Relaxed structures: Fm-3m Xe(100) on Fddd BaAu2P4(001)

6 cells of Xe(100) on 4 of BaAu2P4(001), with [011] along [010]; the film is strained by +2.8% and +0.4% in the plane and −2.0% along its normal. The learned potential PET-MAD placed the film on the substrate, for up to three pairs of terminations. DFT then relaxed up to 6 Å on each side of the interface, with the rest of the substrate held and the rest of the film rigid, and the same atoms of each slab alone.

The interface (Au40Ba20P80Xe36), relaxed in r2SCAN+rVV10:
176
Lattice="7.1747 5.2573 0 -7.7047 10.5146 0 0 0 57.6" pbc="T T F"
Au -3.839 5.246 6.686
Au 1.675 5.246 6.686
Au -7.691 10.503 6.686
Au -2.178 10.503 6.686
P -0.127 2.303 6.89
P 1.831 2.926 6.868
P -3.98 7.561 6.89
P 1.534 7.561 6.89
P -2.022 8.183 6.868
P 3.492 8.183 6.868
P -2.319 12.818 6.89
P -0.36 13.44 6.868
Ba -1.083 5.254 8.479
Ba 4.431 5.254 8.479
Ba -4.935 10.511 8.479
Ba 0.578 10.511 8.479
P 0.238 1.708 10.233
P 1.428 3.551 10.233
P -3.614 6.966 10.233
P 1.899 6.966 10.233
P -2.424 8.809 10.233
P 3.09 8.809 10.233
P -1.953 12.223 10.233
P -0.763 14.066 10.233
Au -1.923 2.629 10.383
Au -5.775 7.886 10.383
Au -0.262 7.886 10.383
Au -4.114 13.144 10.383
Au -1.096 5.257 12.089
Au 4.418 5.257 12.089
Au -4.948 10.515 12.089
Au 0.566 10.515 12.089
P 0.591 0.924 12.27
P 1.07 4.333 12.27
P -3.261 6.181 12.27
P 2.252 6.182 12.27
P -2.782 9.591 12.27
P 2.731 9.591 12.27
P -1.6 11.439 12.27
P -1.121 14.848 12.27
Ba -1.926 2.629 13.981
Ba 3.587 2.629 13.981
Ba -5.779 7.886 13.981
Ba -0.265 7.886 13.981
P 0.602 4.972 15.692
P 6.115 4.972 15.692
P -2.793 5.542 15.692
P 2.72 5.542 15.692
P -3.251 10.23 15.692
P 2.263 10.23 15.692
P -6.646 10.8 15.692
P -1.132 10.8 15.692
Au 0.831 2.629 15.873
Au -3.022 7.886 15.873
Au 2.492 7.886 15.873
Au -1.361 13.143 15.873
Au -1.926 2.629 17.555
Au 3.587 2.629 17.555
Au -5.779 7.886 17.555
Au -0.265 7.886 17.555
P -2.155 4.972 17.735
P 3.359 4.972 17.735
P -0.036 5.542 17.735
P 5.477 5.542 17.735
P -6.007 10.23 17.735
P -0.494 10.23 17.735
P -3.889 10.8 17.735
P 1.625 10.8 17.735
Ba 0.831 2.629 19.447
Ba -3.022 7.886 19.447
Ba 2.492 7.886 19.447
Ba -1.361 13.143 19.447
P -1.687 4.333 21.158
P 3.827 4.333 21.158
P -0.505 6.181 21.158
P 5.009 6.182 21.158
P -5.539 9.591 21.158
P -0.025 9.591 21.158
P -4.357 11.439 21.158
P 1.157 11.439 21.158
Au 0 0 21.339
Au -3.852 5.257 21.339
Au 1.661 5.257 21.339
Au -2.191 10.515 21.339
Au 0.831 2.629 23.02
Au -3.022 7.886 23.02
Au 2.492 7.886 23.02
Au -1.361 13.143 23.02
P -1.335 3.553 23.201
P 4.178 3.553 23.201
P -0.856 6.962 23.201
P 4.657 6.962 23.201
P -5.188 8.81 23.201
P 0.326 8.81 23.201
P -4.708 12.219 23.201
P 0.805 12.219 23.201
Ba 0 0 24.912
Ba -3.852 5.257 24.912
Ba 1.661 5.257 24.912
Ba -2.191 10.515 24.912
P 2.528 2.344 26.623
P -0.867 2.914 26.623
P -1.324 7.601 26.623
P 4.189 7.601 26.623
P -4.719 8.171 26.623
P 0.794 8.171 26.623
P 0.337 12.858 26.623
P -3.058 13.428 26.623
Au -1.096 5.257 26.804
Au 4.418 5.257 26.804
Au -4.948 10.515 26.804
Au 0.566 10.515 26.804
Au 1.645 5.273 28.493
Au 7.143 5.294 28.488
Au -2.214 10.543 28.5
Au 3.292 10.538 28.503
P -0.26 2.365 28.676
P 1.861 2.935 28.674
P -4.114 7.613 28.675
P 1.411 7.602 28.666
P -1.996 8.202 28.672
P 3.524 8.197 28.675
P -2.465 12.875 28.676
P -0.35 13.472 28.669
Ba -1.135 5.067 30.441
Ba 4.373 5.092 30.439
Ba -4.997 10.342 30.438
Ba 0.513 10.26 30.456
P -0.474 13.55 31.419
P 1.673 3.071 31.6
P -2.182 8.294 31.585
P 3.334 8.329 31.6
Au -5.465 7.55 32.014
Au -1.626 2.336 32.098
Au 0.03 7.566 32.133
Au -3.811 12.865 32.054
P -1.623 12.043 32.266
P 0.556 1.517 32.386
P -3.295 6.74 32.368
P 2.227 6.783 32.411
Xe 1.679 10.246 35.189
Xe -4.239 11.001 35.271
Xe 0.936 4.312 35.518
Xe -0.647 14.007 35.584
Xe 4.566 6.912 35.652
Xe -1.611 7.671 35.775
Xe -1.243 10.818 38.55
Xe 0.461 1.185 38.581
Xe 3.959 3.758 38.554
Xe -2.206 4.644 38.608
Xe 1.456 7.31 38.625
Xe -4.784 8.11 38.561
Xe 0.889 4.21 41.6
Xe 4.476 6.839 41.6
Xe -1.68 7.715 41.6
Xe 1.908 10.344 41.6
Xe -4.248 11.22 41.6
Xe -0.661 13.849 41.6
Xe 0.379 1.143 44.598
Xe 3.966 3.772 44.598
Xe -2.189 4.648 44.598
Xe 1.398 7.277 44.598
Xe -4.757 8.153 44.598
Xe -1.17 10.782 44.598
Xe 0.88 4.209 47.662
Xe 4.467 6.838 47.662
Xe -1.688 7.714 47.662
Xe 1.899 10.343 47.662
Xe -4.257 11.219 47.662
Xe -0.669 13.848 47.662
Xe 0.377 1.134 50.793
Xe 3.964 3.763 50.793
Xe -2.191 4.639 50.793
Xe 1.396 7.268 50.793
Xe -4.759 8.144 50.793
Xe -1.172 10.773 50.793

The strained slab of Fm-3m Xe(100) alone (Xe36), relaxed in r2SCAN+rVV10:
36
Lattice="7.1747 5.2573 0 -7.7047 10.5146 0 0 0 28.8" pbc="T T F"
Xe 0.862 4.185 6.71
Xe 4.445 6.816 6.72
Xe -1.696 7.699 6.716
Xe 1.89 10.332 6.709
Xe -4.27 11.196 6.716
Xe -0.687 13.827 6.721
Xe 0.356 1.133 9.834
Xe 3.948 3.753 9.836
Xe -2.215 4.636 9.837
Xe 1.375 7.258 9.834
Xe -4.787 8.134 9.837
Xe -1.197 10.759 9.841
Xe 0.87 4.198 12.897
Xe 4.457 6.827 12.897
Xe -1.698 7.703 12.897
Xe 1.889 10.332 12.897
Xe -4.267 11.208 12.897
Xe -0.679 13.837 12.897
Xe 0.36 1.131 15.896
Xe 3.948 3.76 15.896
Xe -2.208 4.636 15.896
Xe 1.379 7.265 15.896
Xe -4.776 8.141 15.896
Xe -1.189 10.77 15.896
Xe 0.861 4.197 18.96
Xe 4.448 6.826 18.96
Xe -1.707 7.702 18.96
Xe 1.88 10.331 18.96
Xe -4.276 11.207 18.96
Xe -0.688 13.836 18.96
Xe 0.358 1.122 22.091
Xe 3.946 3.751 22.091
Xe -2.21 4.627 22.091
Xe 1.377 7.256 22.091
Xe -4.778 8.132 22.091
Xe -1.191 10.76 22.091
